Relaxed point defects in PaAl3 (Pm-3m)

Each is one defect in a periodic cell, named by the atoms that it adds and removes. Nearby atoms may have rearranged, and its site needn't be the most stable one. Unless it was free, the lattice is the bulk crystal's, which may come from another functional.

One Pa vacancy (Al36Pa11), relaxed in r2SCAN:
47
Lattice="4.2885 8.5769 4.2885 4.2885 4.2885 -8.5769 -8.5769 4.2885 4.2885" pbc="T T T"
Al 2.234 4.288 -6.523
Al 4.291 6.345 -6.521
Al 2.144 2.144 -4.288
Pa 0.002 4.288 -4.29
Al 2.154 6.42 -4.307
Pa 0.027 8.567 -4.297
Pa 4.293 8.577 -4.293
Al 6.521 10.809 -4.291
Al -0.013 6.439 -2.157
Al -2.233 8.572 -2.233
Al -0.015 10.708 -2.159
Al 4.307 10.734 -2.154
Al 0 2.063 -2.054
Al -2.144 4.288 -2.144
Al 2.131 4.277 -2.136
Al 4.288 6.433 -2.144
Al 2.143 8.577 -2.143
Al 2.136 12.877 -2.131
Al -2.054 2.063 0
Pa -4.29 4.288 0.002
Pa 0.002 4.326 0.002
Al -2.157 6.439 -0.013
Al 2.159 6.445 0.015
Pa -4.297 8.567 0.027
Pa 0 8.577 0
Pa 4.297 8.587 -0.027
Al -2.159 10.708 -0.015
Al 2.157 10.715 0.013
Pa -0.002 12.827 -0.002
Al 2.054 15.091 0
Al -4.288 2.144 2.144
Al -2.136 4.277 2.131
Al 2.144 4.288 2.144
Al -2.143 8.577 2.143
Al -2.131 12.877 2.136
Al 0 15.091 2.054
Al -6.523 4.288 2.234
Al -4.307 6.42 2.154
Al 0.015 6.445 2.159
Al 2.233 8.582 2.233
Al 0.013 10.715 2.157
Al -6.521 6.345 4.291
Al -2.144 6.433 4.288
Pa -4.293 8.577 4.293
Pa -0.027 8.587 4.297
Al -2.154 10.734 4.307
Al -4.291 10.809 6.521

One Al vacancy (Al35Pa12), relaxed in r2SCAN:
47
Lattice="4.2885 8.5769 4.2885 4.2885 4.2885 -8.5769 -8.5769 4.2885 4.2885" pbc="T T T"
Pa 4.291 4.307 -8.557
Al 2.146 2.152 -4.296
Al -2.147 6.441 -4.275
Al 2.107 6.428 -4.259
Pa 0 8.577 -4.288
Pa 4.286 8.558 -4.309
Al 6.433 10.721 -4.288
Al 4.285 6.435 -2.163
Al 2.149 8.561 -2.151
Al 4.285 10.704 -2.163
Al 0.003 2.142 -2.126
Al -2.138 4.285 -2.133
Al 2.144 4.288 -2.144
Al 0.002 6.415 -2.128
Al -4.288 6.454 -2.143
Al -2.108 8.549 -2.14
Al 0.023 10.723 -2.141
Al 6.396 12.84 -2.145
Al 2.144 12.865 -2.144
Pa 0.001 4.271 0.016
Al -2.144 6.433 0
Al 2.142 6.425 0.007
Pa -4.29 8.594 -0.016
Pa 0.011 8.569 0.008
Pa 4.288 8.577 0
Al -2.11 10.72 0.016
Al 2.147 10.716 -0.003
Pa 0.011 12.872 0.01
Pa 4.278 12.853 0.001
Al -2.18 4.316 2.14
Al 0 6.411 2.143
Al -4.29 6.451 2.128
Al -2.15 8.58 2.133
Al 0 10.721 2.144
Al -2.151 12.861 2.135
Al -6.437 4.304 2.151
Al 2.151 8.581 2.154
Al -6.396 6.438 4.259
Al -2.142 6.424 4.275
Pa -4.278 8.589 4.288
Pa -0.011 8.57 4.278
Al -2.147 10.726 4.292
Al 2.11 10.722 4.272
Pa -0.011 12.873 4.28
Al -6.396 8.602 6.434
Al -0.023 10.719 6.43
Al -4.285 10.739 6.452
